Relaxed structures from a DFT study of the reaction O-HfBr3* + NH3 → O-HfBr2(NH2)* + HBr (co-reactant's ligand exchange; following O-H* + HfBr4 → O-HfBr3* + HBr; the grafted Hf is bonded to one O and one OH of the surface) on α-cristobalite SiO2(101) with 4.9 single silanols per nm²

They can include metastable forms and reference structures, such as a clean host or a free molecule. Learned potentials proposed many of the starting structures, and made any amorphous part.

A slab (Br3H18HfNO64Si32), relaxed in r2SCAN+rVV10 with the first 40 atoms held:
119
Lattice="12.8567 0 0 -2.0524 12.6918 0 0 0 27.5" pbc="T T F"
H 7.08 2.814 6
H 3.353 5.987 6
H -0.375 9.16 6
H 8.755 12.333 6
H 1.73 0.184 6.474
H 10.859 3.357 6.474
H 7.132 6.53 6.474
H 3.405 9.703 6.474
O 5.86 1.102 7.332
O 2.133 4.275 7.332
O 11.262 7.448 7.332
O 7.535 10.621 7.332
Si 6.589 2.542 7.355
Si 2.862 5.715 7.355
Si -0.866 8.888 7.355
Si 8.264 12.061 7.355
Si 2.254 0.295 7.843
O 9.267 0.518 7.773
Si 11.383 3.467 7.843
O 5.539 3.691 7.773
Si 7.656 6.64 7.843
O 1.812 6.864 7.773
Si 3.929 9.813 7.843
O 10.941 10.037 7.773
O 0 2.816 7.898
O 9.129 5.989 7.898
O 5.402 9.162 7.898
O 1.675 12.335 7.898
Si 5.232 0.017 8.345
O 2.383 1.84 8.29
Si 1.505 3.19 8.345
O 11.512 5.013 8.29
Si 10.634 6.363 8.345
O 7.785 8.186 8.29
Si 6.907 9.536 8.345
O 4.058 11.358 8.29
O 7.806 2.577 8.414
O 4.078 5.75 8.414
O 0.351 8.923 8.414
O 9.481 12.096 8.414
Si 1.65 8.065 8.845
Si 9.106 1.72 8.855
O 10.407 2.676 8.864
Si 5.377 4.89 8.852
O 6.677 5.849 8.864
O 2.953 9.021 8.865
Si 10.785 11.237 8.859
O -0.776 12.199 8.861
O 5.212 0.671 9.822
O 1.51 3.864 9.803
O 10.647 7.008 9.824
O 6.923 10.182 9.822
O 5.189 4.297 10.343
O 1.454 7.466 10.333
O 8.927 1.153 10.362
O 10.647 10.662 10.366
O 0.056 2.222 11.239
Si 0.831 3.644 11.242
Si 4.544 0.478 11.277
O 9.172 5.39 11.266
Si 9.97 6.799 11.27
O 5.446 8.571 11.274
Si 6.25 9.976 11.267
O 1.699 11.759 11.294
O 3.558 1.703 11.631
O -0.189 4.857 11.56
O 8.97 8.027 11.59
O 5.239 11.202 11.568
Si 9.408 1.387 11.895
Si 5.662 4.539 11.873
Si 1.926 7.707 11.858
Si -1.764 10.908 11.911
O 7.128 3.928 12.139
O 3.395 7.095 12.129
O 10.875 0.788 12.164
O 5.798 6.12 12.177
O 2.048 9.277 12.201
O -0.3 10.313 12.249
O -1.662 12.484 12.236
O 9.509 2.956 12.254
O 2.002 3.711 12.345
O 5.743 0.487 12.366
Si 12.427 1.172 12.385
Si 8.668 4.327 12.39
O 11.131 6.826 12.399
Si 4.945 7.471 12.354
O 7.41 10.008 12.392
Si 1.267 10.679 12.43
Si -0.405 5.953 12.736
Si 8.736 9.145 12.745
Si 5.01 12.333 12.698
O 8.352 0.594 12.846
Si 3.302 2.844 12.766
O 4.598 3.813 12.847
O 0.87 6.956 12.834
O 10.007 10.139 12.836
O -0.179 1.854 13.84
O 8.882 4.994 13.859
O 5.125 8.065 13.861
O 1.72 11.251 13.867
O -0.729 5.219 14.149
O 4.663 11.557 14.124
H 0.729 1.815 14.179
O 2.851 2.211 14.18
H 9.771 4.924 14.23
H 6.02 8.182 14.208
O 8.364 8.427 14.155
H -0.334 4.355 14.314
H 8.781 7.586 14.371
H 5.379 11.337 14.746
H 3.516 1.811 14.774
H 1.896 8.616 14.805
H 3.551 8.611 14.792
N 2.723 8.967 15.279
Hf 2.765 11.276 15.531
Br 5.21 1.085 15.991
H 2.74 8.556 16.207
Br 4.824 10.538 16.974
Br 0.9 10.983 17.157

A slab (Br3H18HfNO64Si32), relaxed in r2SCAN+rVV10 with the first 40 atoms held:
119
Lattice="12.8567 0 0 -2.0524 12.6918 0 0 0 27.5" pbc="T T F"
H 7.08 2.814 6
H 3.353 5.987 6
H -0.375 9.16 6
H 8.755 12.333 6
H 1.73 0.184 6.474
H 10.859 3.357 6.474
H 7.132 6.53 6.474
H 3.405 9.703 6.474
O 5.86 1.102 7.332
O 2.133 4.275 7.332
O 11.262 7.448 7.332
O 7.535 10.621 7.332
Si 6.589 2.542 7.355
Si 2.862 5.715 7.355
Si -0.866 8.888 7.355
Si 8.264 12.061 7.355
Si 2.254 0.295 7.843
O 9.267 0.518 7.773
Si 11.383 3.467 7.843
O 5.539 3.691 7.773
Si 7.656 6.64 7.843
O 1.812 6.864 7.773
Si 3.929 9.813 7.843
O 10.941 10.037 7.773
O 0 2.816 7.898
O 9.129 5.989 7.898
O 5.402 9.162 7.898
O 1.675 12.335 7.898
Si 5.232 0.017 8.345
O 2.383 1.84 8.29
Si 1.505 3.19 8.345
O 11.512 5.013 8.29
Si 10.634 6.363 8.345
O 7.785 8.186 8.29
Si 6.907 9.536 8.345
O 4.058 11.358 8.29
O 7.806 2.577 8.414
O 4.078 5.75 8.414
O 0.351 8.923 8.414
O 9.481 12.096 8.414
Si 1.645 8.064 8.847
Si 9.104 1.717 8.86
O 10.407 2.672 8.866
Si 5.377 4.895 8.859
O 6.683 5.845 8.863
O 2.953 9.015 8.866
Si 10.784 11.238 8.855
O -0.776 12.2 8.861
O 5.212 0.661 9.828
O 1.519 3.845 9.811
O 10.641 6.992 9.83
O 6.99 10.176 9.82
O 1.399 7.479 10.329
O 8.908 1.151 10.368
O 5.183 4.367 10.377
O 10.637 10.661 10.356
O 0.051 2.173 11.213
Si 0.832 3.592 11.241
O 5.534 8.457 11.151
Si 6.32 9.871 11.245
Si 4.564 0.411 11.283
O 9.234 5.302 11.271
Si 9.991 6.739 11.281
O 1.708 11.699 11.266
O -0.191 4.793 11.574
O 8.963 7.935 11.628
O 5.261 11.055 11.556
O 3.595 1.629 11.697
Si 9.376 1.324 11.913
Si 5.642 4.569 11.921
Si 1.904 7.675 11.851
Si 11.084 10.886 11.901
O 3.386 7.05 11.998
O 10.863 0.754 12.149
O 7.112 3.958 12.156
O 2.046 9.239 12.224
O -0.311 10.278 12.218
O 9.434 2.877 12.342
Si 4.904 7.498 12.294
O -1.663 12.459 12.253
O 5.779 0.354 12.355
Si 12.413 1.141 12.37
O 1.995 3.622 12.355
Si 8.663 4.295 12.415
O 5.748 6.126 12.353
O 11.161 6.784 12.396
O 7.426 9.883 12.416
Si 1.251 10.635 12.408
Si -0.391 5.898 12.746
Si 5.028 12.176 12.687
O 8.357 0.452 12.845
Si 3.312 2.797 12.793
O 0.895 6.88 12.831
Si 8.784 9.064 12.787
O 10.003 10.122 12.819
O 4.589 3.785 12.863
O 5.038 8.394 13.658
O -0.207 1.844 13.821
O 1.666 11.271 13.841
O 8.869 5.001 13.868
H 4.909 10.315 13.922
O 4.671 11.261 14.063
H 0.692 1.788 14.179
O 2.878 2.198 14.234
H 9.776 5.028 14.202
O -0.733 5.156 14.152
O 8.657 8.385 14.246
H -0.388 4.265 14.281
H 8.483 7.439 14.286
H 4.418 8.207 14.385
H 3.577 1.855 14.813
Hf 2.777 11.43 15.424
Br 5.695 1.195 15.502
Br 2.798 8.858 15.829
H 5.089 10.355 16.875
N 4.547 11.204 16.999
H 5.182 11.997 16.971
Br 1.046 11.876 17.169
H 4.152 11.164 17.934

A slab (Br3H18HfNO64Si32), relaxed in r2SCAN+rVV10 with the first 40 atoms held:
119
Lattice="12.8567 0 0 -2.0524 12.6918 0 0 0 27.5" pbc="T T F"
H 7.08 2.814 6
H 3.353 5.987 6
H -0.375 9.16 6
H 8.755 12.333 6
H 1.73 0.184 6.474
H 10.859 3.357 6.474
H 7.132 6.53 6.474
H 3.405 9.703 6.474
O 5.86 1.102 7.332
O 2.133 4.275 7.332
O 11.262 7.448 7.332
O 7.535 10.621 7.332
Si 6.589 2.542 7.355
Si 2.862 5.715 7.355
Si -0.866 8.888 7.355
Si 8.264 12.061 7.355
Si 2.254 0.295 7.843
O 9.267 0.518 7.773
Si 11.383 3.467 7.843
O 5.539 3.691 7.773
Si 7.656 6.64 7.843
O 1.812 6.864 7.773
Si 3.929 9.813 7.843
O 10.941 10.037 7.773
O 0 2.816 7.898
O 9.129 5.989 7.898
O 5.402 9.162 7.898
O 1.675 12.335 7.898
Si 5.232 0.017 8.345
O 2.383 1.84 8.29
Si 1.505 3.19 8.345
O 11.512 5.013 8.29
Si 10.634 6.363 8.345
O 7.785 8.186 8.29
Si 6.907 9.536 8.345
O 4.058 11.358 8.29
O 7.806 2.577 8.414
O 4.078 5.75 8.414
O 0.351 8.923 8.414
O 9.481 12.096 8.414
Si 9.104 1.716 8.86
O 10.406 2.673 8.866
Si 5.378 4.893 8.855
O 6.682 5.847 8.863
Si 1.651 8.065 8.852
O 2.952 9.023 8.862
Si 10.781 11.237 8.855
O -0.777 12.197 8.862
O 5.21 0.674 9.822
O 1.502 3.839 9.816
O 10.645 6.991 9.83
O 6.962 10.21 9.804
O 1.474 7.483 10.348
O 8.905 1.144 10.365
O 5.191 4.342 10.364
O 10.611 10.654 10.354
O 5.492 8.495 11.121
Si 6.266 9.914 11.217
O 1.648 11.758 11.244
Si 4.537 0.451 11.271
O 0.024 2.204 11.256
Si 0.817 3.618 11.254
O 9.221 5.318 11.277
Si 9.983 6.75 11.277
O -0.188 4.84 11.577
O 8.952 7.953 11.601
O 5.209 11.087 11.553
O 3.586 1.689 11.669
Si 9.362 1.323 11.912
Si 5.652 4.569 11.902
Si 1.935 7.74 11.882
Si 11.059 10.882 11.897
O 3.418 7.159 12.149
O 10.843 0.746 12.164
O 7.115 3.95 12.166
O 2.039 9.316 12.197
O -0.336 10.28 12.207
O -1.692 12.455 12.239
O 9.44 2.88 12.322
O 5.789 6.138 12.271
Si 4.972 7.523 12.32
O 5.74 0.383 12.356
Si 12.392 1.141 12.389
O 1.982 3.661 12.366
Si 8.667 4.293 12.416
O 11.14 6.813 12.405
O 7.402 9.948 12.364
Si 1.215 10.691 12.394
Si -0.386 5.954 12.743
Si 8.727 9.093 12.732
Si 4.985 12.203 12.695
O 8.325 0.469 12.841
Si 3.307 2.837 12.788
O 0.886 6.948 12.826
O 9.986 10.098 12.826
O 4.581 3.831 12.858
O 5.278 8.33 13.713
O 1.601 11.351 13.817
O -0.224 1.8 13.856
O 8.904 4.982 13.873
H 4.841 10.348 13.975
H 6.181 8.237 14.056
O 4.628 11.301 14.076
H 0.677 1.748 14.207
O 2.888 2.222 14.225
H 9.81 4.939 14.209
O -0.726 5.228 14.16
O 8.35 8.389 14.155
H 8.741 7.53 14.346
H -0.273 4.403 14.365
H 3.599 1.89 14.799
Hf 2.689 11.474 15.428
Br 5.687 1.233 15.499
Br 2.808 8.951 15.718
H 5.282 11.267 16.743
N 4.346 11.323 17.133
Br 0.915 11.968 17.118
H 4.207 10.5 17.71
H 4.324 12.146 17.727

A slab (Br3H18HfNO64Si32), relaxed in r2SCAN+rVV10 with the first 40 atoms held:
119
Lattice="12.8567 0 0 -2.0524 12.6918 0 0 0 27.5" pbc="T T F"
H 7.08 2.814 6
H 3.353 5.987 6
H -0.375 9.16 6
H 8.755 12.333 6
H 1.73 0.184 6.474
H 10.859 3.357 6.474
H 7.132 6.53 6.474
H 3.405 9.703 6.474
O 5.86 1.102 7.332
O 2.133 4.275 7.332
O 11.262 7.448 7.332
O 7.535 10.621 7.332
Si 6.589 2.542 7.355
Si 2.862 5.715 7.355
Si -0.866 8.888 7.355
Si 8.264 12.061 7.355
Si 2.254 0.294 7.843
O 9.266 0.518 7.774
Si 11.383 3.467 7.843
O 5.539 3.691 7.774
Si 7.656 6.64 7.843
O 1.812 6.864 7.774
Si 3.929 9.813 7.843
O 10.942 10.037 7.774
O 0 2.816 7.898
O 9.129 5.989 7.898
O 5.402 9.162 7.898
O 1.675 12.335 7.898
Si 5.232 0.017 8.345
O 2.383 1.84 8.29
Si 1.505 3.19 8.345
O 11.512 5.013 8.29
Si 10.634 6.363 8.345
O 7.785 8.186 8.29
Si 6.907 9.536 8.345
O 4.058 11.358 8.29
O 7.806 2.577 8.414
O 4.078 5.75 8.414
O 0.351 8.923 8.414
O 9.48 12.096 8.414
Si 1.65 8.065 8.845
Si 9.107 1.719 8.855
O 10.406 2.676 8.864
Si 5.377 4.89 8.852
O 6.677 5.849 8.864
O 2.953 9.02 8.865
Si 10.785 11.238 8.858
O -0.776 12.199 8.861
O 5.215 0.673 9.821
O 1.511 3.866 9.802
O 10.64 7.007 9.826
O 6.924 10.185 9.821
O 5.189 4.296 10.343
O 1.455 7.468 10.334
O 8.93 1.145 10.359
O 10.648 10.661 10.364
O 0.05 2.233 11.242
Si 0.832 3.651 11.242
Si 4.547 0.481 11.275
O 9.172 5.396 11.282
Si 9.971 6.805 11.277
O 5.453 8.57 11.271
Si 6.251 9.978 11.265
O 1.702 11.762 11.292
O 3.561 1.706 11.63
O -0.182 4.869 11.561
O 8.975 8.036 11.601
O 5.235 11.199 11.569
Si 9.412 1.383 11.891
Si 5.666 4.537 11.874
Si 1.931 7.711 11.857
Si -1.757 10.913 11.906
O 7.13 3.923 12.14
O 3.4 7.098 12.129
O 10.879 0.784 12.165
O 9.512 2.952 12.239
O 5.802 6.118 12.176
O 2.056 9.28 12.2
O -0.296 10.314 12.246
O -1.652 12.491 12.222
O 2.004 3.714 12.345
O 5.745 0.489 12.366
Si 12.43 1.174 12.384
Si 8.67 4.322 12.395
O 11.138 6.835 12.402
Si 4.952 7.47 12.352
O 7.41 10.015 12.39
Si 1.271 10.682 12.427
Si -0.399 5.963 12.738
Si 8.741 9.161 12.748
Si 5.011 12.334 12.697
O 8.356 0.591 12.844
Si 3.303 2.846 12.765
O 4.6 3.813 12.849
O 0.877 6.964 12.839
O 10.013 10.153 12.837
O -0.173 1.844 13.842
O 8.881 4.96 13.874
O 5.135 8.067 13.857
O 1.72 11.254 13.865
O 4.663 11.562 14.125
H 0.737 1.81 14.177
O 2.85 2.21 14.178
H 9.774 4.906 14.238
O -0.725 5.23 14.151
H 6.031 8.173 14.205
O 8.359 8.467 14.168
H -0.31 4.38 14.335
H 8.857 7.702 14.469
H 5.38 11.336 14.744
H 3.514 1.812 14.772
H 1.909 8.615 14.797
H 3.564 8.619 14.782
N 2.735 8.969 15.271
Hf 2.764 11.277 15.53
Br 5.196 1.084 16.004
H 2.755 8.554 16.198
Br 4.819 10.539 16.977
Br 0.897 10.97 17.152

A slab (Br2H17HfNO64Si32), relaxed in r2SCAN+rVV10 with the first 40 atoms held:
117
Lattice="12.8567 0 0 -2.0524 12.6918 0 0 0 27.5" pbc="T T F"
H 7.08 2.814 6
H 3.353 5.987 6
H -0.375 9.16 6
H 8.755 12.333 6
H 1.73 0.184 6.474
H 10.859 3.357 6.474
H 7.132 6.53 6.474
H 3.405 9.703 6.474
O 5.86 1.102 7.332
O 2.133 4.275 7.332
O 11.262 7.448 7.332
O 7.535 10.621 7.332
Si 6.589 2.542 7.355
Si 2.862 5.715 7.355
Si -0.866 8.888 7.355
Si 8.264 12.061 7.355
Si 2.254 0.295 7.843
O 9.267 0.518 7.773
Si 11.383 3.467 7.843
O 5.539 3.691 7.773
Si 7.656 6.64 7.843
O 1.812 6.864 7.773
Si 3.929 9.813 7.843
O 10.941 10.037 7.773
O 0 2.816 7.898
O 9.129 5.989 7.898
O 5.402 9.162 7.898
O 1.675 12.335 7.898
Si 5.232 0.017 8.345
O 2.383 1.84 8.29
Si 1.505 3.19 8.345
O 11.512 5.013 8.29
Si 10.634 6.363 8.345
O 7.785 8.186 8.29
Si 6.907 9.536 8.345
O 4.058 11.358 8.29
O 7.806 2.577 8.414
O 4.078 5.75 8.414
O 0.351 8.923 8.414
O 9.481 12.096 8.414
Si 1.645 8.062 8.845
Si 9.107 1.72 8.854
O 10.408 2.675 8.865
Si 5.378 4.895 8.854
O 6.682 5.847 8.863
O 2.951 9.016 8.866
Si 10.783 11.238 8.852
O -0.774 12.197 8.862
O 5.241 0.66 9.827
O 1.531 3.831 9.821
O 10.647 7.004 9.824
O 6.938 10.168 9.831
O 1.406 7.45 10.318
O 10.617 10.659 10.349
O 8.922 1.151 10.36
O 5.189 4.348 10.363
O 0.068 2.169 11.234
O 5.503 8.483 11.232
Si 4.567 0.425 11.27
Si 0.857 3.584 11.261
O 9.225 5.331 11.255
Si 9.996 6.759 11.276
Si 6.302 9.89 11.284
O 1.75 11.691 11.255
O 3.572 1.634 11.636
O -0.166 4.788 11.588
O 8.972 7.956 11.626
O 5.265 11.091 11.633
Si 1.92 7.647 11.835
Si 9.412 1.355 11.893
Si 5.662 4.544 11.901
Si -1.759 10.875 11.883
O 3.392 7.005 12.003
O 10.88 0.747 12.143
O 7.135 3.929 12.127
O -0.292 10.252 12.142
O 2.073 9.214 12.183
O -1.638 12.445 12.242
O 9.498 2.913 12.293
O 5.768 6.1 12.333
Si 4.902 7.463 12.339
O 5.76 0.427 12.378
Si 12.434 1.123 12.377
O 2.011 3.606 12.389
Si 8.68 4.303 12.389
O 11.167 6.782 12.388
O 7.446 9.911 12.418
Si 1.266 10.601 12.361
Si -0.385 5.901 12.748
Si 5.029 12.264 12.701
O 8.355 0.547 12.838
Si 3.335 2.766 12.787
O 4.622 3.748 12.845
O 0.901 6.885 12.832
Si 8.797 9.08 12.79
O 10.033 10.12 12.824
O 5.039 8.291 13.73
O -0.195 1.802 13.839
O 1.637 11.193 13.816
O 8.856 4.986 13.855
H 0.686 1.701 14.225
O 3.01 2.107 14.22
H 9.757 5.039 14.2
O -0.732 5.178 14.161
O 8.683 8.405 14.249
O 4.641 11.564 14.168
H -0.354 4.307 14.327
H 8.408 7.485 14.304
H 5.118 10.749 14.397
H 4.603 8.02 14.542
H 3.757 1.667 14.705
H 5.963 1.332 15.083
Hf 2.624 11.607 15.418
N 5.171 0.901 15.546
H 4.996 1.407 16.407
Br 3.843 9.692 16.568
Br 0.755 11.849 17.041

A slab (Br2H17HfNO64Si32), relaxed in r2SCAN+rVV10 with the first 40 atoms held:
117
Lattice="12.8567 0 0 -2.0524 12.6918 0 0 0 27.5" pbc="T T F"
H 7.08 2.814 6
H 3.353 5.987 6
H -0.375 9.16 6
H 8.755 12.333 6
H 1.73 0.184 6.474
H 10.859 3.357 6.474
H 7.132 6.53 6.474
H 3.405 9.703 6.474
O 5.86 1.102 7.332
O 2.133 4.275 7.332
O 11.262 7.448 7.332
O 7.535 10.621 7.332
Si 6.589 2.542 7.355
Si 2.862 5.715 7.355
Si -0.866 8.888 7.355
Si 8.264 12.061 7.355
Si 2.254 0.295 7.843
O 9.267 0.518 7.773
Si 11.383 3.467 7.843
O 5.539 3.691 7.773
Si 7.656 6.64 7.843
O 1.812 6.864 7.773
Si 3.929 9.813 7.843
O 10.941 10.037 7.773
O 0 2.816 7.898
O 9.129 5.989 7.898
O 5.402 9.162 7.898
O 1.675 12.335 7.898
Si 5.232 0.017 8.345
O 2.383 1.84 8.29
Si 1.505 3.19 8.345
O 11.512 5.013 8.29
Si 10.634 6.363 8.345
O 7.785 8.186 8.29
Si 6.907 9.536 8.345
O 4.058 11.358 8.29
O 7.806 2.577 8.414
O 4.078 5.75 8.414
O 0.351 8.923 8.414
O 9.481 12.096 8.414
Si 1.644 8.062 8.846
Si 9.107 1.721 8.855
O 10.409 2.675 8.865
Si 5.375 4.894 8.865
O 6.682 5.844 8.864
O 2.952 9.014 8.867
Si 10.783 11.238 8.854
O -0.774 12.197 8.861
O 5.222 0.663 9.832
O 1.525 3.86 9.803
O 10.646 6.997 9.826
O 6.979 10.14 9.835
O 1.389 7.463 10.322
O 8.925 1.157 10.362
O 5.174 4.375 10.388
O 10.621 10.67 10.356
O 0.11 2.152 11.199
Si 0.858 3.589 11.237
O 9.208 5.319 11.246
O 5.503 8.463 11.24
O 1.743 11.656 11.221
Si 4.57 0.385 11.281
Si 9.984 6.743 11.272
Si 6.316 9.865 11.27
O 5.281 11.077 11.549
O -0.193 4.764 11.58
O 8.968 7.948 11.617
O 3.574 1.568 11.731
Si 1.891 7.644 11.845
Si 9.404 1.353 11.901
Si 5.628 4.544 11.94
Si 11.084 10.882 11.896
O 3.368 7.01 11.997
O 10.889 0.784 12.145
O 7.111 3.954 12.148
O 2.042 9.204 12.224
O -0.306 10.265 12.175
O 9.457 2.908 12.319
O 2.036 3.641 12.332
Si 4.87 7.47 12.35
O -1.655 12.448 12.273
O 5.767 0.339 12.382
Si 12.443 1.147 12.369
Si 8.658 4.31 12.399
O 5.713 6.096 12.411
O 11.15 6.762 12.391
O 7.431 9.885 12.433
Si 1.257 10.607 12.368
Si -0.406 5.873 12.745
Si 5.063 12.2 12.678
O 8.374 0.493 12.821
Si 3.302 2.755 12.813
O 0.878 6.858 12.829
Si 8.789 9.06 12.792
O 10.014 10.114 12.825
O 4.601 3.716 12.876
O 4.951 8.353 13.729
O -0.166 1.872 13.807
O 8.865 5.026 13.847
O 1.655 11.258 13.792
H 0.763 1.917 14.094
H 4.935 10.399 14.051
O 4.712 11.351 14.071
O 2.77 2.188 14.228
H 9.765 5.02 14.202
O -0.746 5.133 14.153
O 8.666 8.36 14.239
H -0.442 4.224 14.262
H 8.54 7.405 14.271
H 4.599 8 14.552
H 3.147 1.502 14.822
Hf 2.767 11.884 15.251
Br 6.136 1.343 15.594
N 3.228 0.09 16.136
H 0.231 12.422 16.057
Br 3.302 9.892 16.678
H 3.276 0.71 16.935

A slab (Br2H17HfNO64Si32), relaxed in r2SCAN+rVV10 with the first 40 atoms held:
117
Lattice="12.8567 0 0 -2.0524 12.6918 0 0 0 27.5" pbc="T T F"
H 7.08 2.814 6
H 3.353 5.987 6
H -0.375 9.16 6
H 8.755 12.333 6
H 1.73 0.184 6.474
H 10.859 3.357 6.474
H 7.132 6.53 6.474
H 3.405 9.703 6.474
O 5.86 1.102 7.332
O 2.133 4.275 7.332
O 11.262 7.448 7.332
O 7.535 10.621 7.332
Si 6.589 2.542 7.355
Si 2.862 5.715 7.355
Si -0.866 8.888 7.355
Si 8.264 12.061 7.355
Si 2.254 0.295 7.843
O 9.267 0.518 7.773
Si 11.383 3.467 7.843
O 5.539 3.691 7.773
Si 7.656 6.64 7.843
O 1.812 6.864 7.773
Si 3.929 9.813 7.843
O 10.941 10.037 7.773
O 0 2.816 7.898
O 9.129 5.989 7.898
O 5.402 9.162 7.898
O 1.675 12.335 7.898
Si 5.232 0.017 8.345
O 2.383 1.84 8.29
Si 1.505 3.19 8.345
O 11.512 5.013 8.29
Si 10.634 6.363 8.345
O 7.785 8.186 8.29
Si 6.907 9.536 8.345
O 4.058 11.358 8.29
O 7.806 2.577 8.414
O 4.078 5.75 8.414
O 0.351 8.923 8.414
O 9.481 12.096 8.414
Si 1.645 8.063 8.845
Si 9.106 1.719 8.857
O 10.408 2.674 8.864
Si 5.377 4.896 8.857
O 6.682 5.847 8.864
O 2.952 9.015 8.866
Si 10.783 11.238 8.852
O -0.774 12.196 8.862
O 5.226 0.653 9.833
O 1.528 3.837 9.817
O 10.648 7.001 9.825
O 6.965 10.163 9.828
O 1.402 7.457 10.32
O 10.613 10.66 10.349
O 8.922 1.154 10.365
O 5.183 4.364 10.372
O 0.074 2.156 11.217
Si 0.849 3.578 11.25
O 5.501 8.482 11.21
Si 4.572 0.407 11.287
O 9.231 5.319 11.256
Si 9.995 6.75 11.276
Si 6.308 9.887 11.268
O 1.733 11.684 11.267
O -0.178 4.775 11.586
O 8.971 7.947 11.625
O 5.275 11.094 11.582
O 3.585 1.616 11.684
Si 1.912 7.647 11.839
Si 9.4 1.346 11.904
Si 5.658 4.562 11.911
Si 11.085 10.872 11.885
O 3.389 7.013 11.998
O 10.877 0.753 12.148
O 7.129 3.948 12.128
O 2.058 9.212 12.203
O -0.308 10.243 12.151
O 9.478 2.904 12.314
Si 4.896 7.481 12.33
O -1.646 12.44 12.25
O 5.765 0.38 12.389
Si 12.43 1.124 12.371
O 2.008 3.601 12.371
Si 8.675 4.303 12.397
O 5.76 6.118 12.353
O 11.168 6.777 12.388
O 7.434 9.893 12.42
Si 1.249 10.598 12.374
Si -0.39 5.889 12.746
Si 5.042 12.223 12.705
O 8.36 0.515 12.839
Si 3.336 2.783 12.791
O 0.899 6.868 12.829
Si 8.788 9.068 12.79
O 10.016 10.118 12.824
O 4.612 3.769 12.853
O 5.016 8.347 13.707
O -0.185 1.817 13.826
O 1.605 11.196 13.833
O 8.858 5.006 13.854
H 5.006 10.486 14.144
O 4.683 11.405 14.11
H 0.715 1.768 14.179
O 2.95 2.169 14.24
H 9.755 5.026 14.212
O -0.733 5.162 14.159
O 8.677 8.387 14.248
H -0.383 4.276 14.303
H 8.451 7.453 14.294
H 4.577 8.079 14.521
H 3.655 1.923 14.857
Hf 2.661 11.643 15.38
Br 5.78 1.243 15.786
H 0.164 11.715 16.387
Br 3.543 9.54 16.489
N 1.103 12.055 16.554
H 1.113 12.568 17.425

A slab (Br2H17HfNO64Si32), relaxed in r2SCAN+rVV10 with the first 40 atoms held:
117
Lattice="12.8567 0 0 -2.0524 12.6918 0 0 0 27.5" pbc="T T F"
H 7.08 2.814 6
H 3.353 5.987 6
H -0.375 9.16 6
H 8.755 12.333 6
H 1.73 0.184 6.474
H 10.859 3.357 6.474
H 7.132 6.53 6.474
H 3.405 9.703 6.474
O 5.86 1.102 7.332
O 2.133 4.275 7.332
O 11.262 7.448 7.332
O 7.535 10.621 7.332
Si 6.589 2.542 7.355
Si 2.862 5.715 7.355
Si -0.866 8.888 7.355
Si 8.264 12.061 7.355
Si 2.254 0.294 7.843
O 9.266 0.518 7.774
Si 11.383 3.467 7.843
O 5.539 3.691 7.774
Si 7.656 6.64 7.843
O 1.812 6.864 7.774
Si 3.929 9.813 7.843
O 10.942 10.037 7.774
O 0 2.816 7.898
O 9.129 5.989 7.898
O 5.402 9.162 7.898
O 1.675 12.335 7.898
Si 5.232 0.017 8.345
O 2.383 1.84 8.29
Si 1.505 3.19 8.345
O 11.512 5.013 8.29
Si 10.634 6.363 8.345
O 7.785 8.186 8.29
Si 6.907 9.536 8.345
O 4.058 11.358 8.29
O 7.806 2.577 8.414
O 4.078 5.75 8.414
O 0.351 8.923 8.414
O 9.48 12.096 8.414
Si 1.647 8.063 8.846
Si 9.106 1.719 8.853
O 10.407 2.674 8.864
Si 5.377 4.894 8.853
O 6.68 5.848 8.864
O 2.952 9.018 8.866
Si 10.783 11.238 8.852
O -0.774 12.197 8.862
O 5.246 0.664 9.825
O 1.532 3.836 9.82
O 10.635 7.002 9.827
O 6.93 10.175 9.829
O 1.426 7.454 10.323
O 10.623 10.658 10.349
O 8.926 1.137 10.354
O 5.181 4.329 10.353
O 0.07 2.183 11.235
O 5.516 8.487 11.243
Si 4.575 0.432 11.269
Si 0.862 3.595 11.262
O 9.222 5.354 11.298
Si 9.998 6.777 11.292
Si 6.301 9.901 11.285
O 1.764 11.696 11.256
O 3.575 1.637 11.632
O -0.152 4.804 11.594
O 8.988 7.986 11.643
O 5.259 11.096 11.645
Si 1.94 7.655 11.84
Si 9.428 1.354 11.88
Si 5.675 4.523 11.883
Si -1.74 10.885 11.877
O 3.411 7.014 12.025
O 10.893 0.737 12.129
O 7.143 3.893 12.094
O -0.275 10.255 12.134
O 2.095 9.224 12.182
O -1.613 12.456 12.223
O 9.521 2.914 12.261
O 5.794 6.083 12.292
Si 4.933 7.447 12.34
O 5.768 0.442 12.378
Si 12.443 1.125 12.37
O 2.02 3.612 12.387
Si 8.677 4.288 12.395
O 11.185 6.803 12.387
O 7.452 9.937 12.412
Si 1.281 10.607 12.36
Si 5.038 12.283 12.703
O 8.372 0.554 12.832
Si 3.341 2.768 12.783
O 4.632 3.747 12.841
Si -0.372 5.919 12.753
O 0.916 6.9 12.835
Si 8.807 9.12 12.797
O 10.054 10.142 12.832
O -0.192 1.79 13.837
O 5.127 8.225 13.754
O 1.651 11.199 13.816
O 8.798 4.906 13.888
H 0.692 1.697 14.22
O 3.014 2.109 14.216
H 9.684 5.077 14.23
O -0.717 5.204 14.169
O 4.653 11.611 14.185
H -0.339 4.337 14.345
O 8.701 8.485 14.276
H 8.027 7.819 14.433
H 4.599 8.024 14.533
H 5.193 10.863 14.482
H 3.754 1.662 14.702
H 5.953 1.329 15.177
Hf 2.634 11.59 15.427
N 5.144 0.886 15.596
H 4.911 1.388 16.445
Br 3.911 9.684 16.541
Br 0.769 11.745 17.063
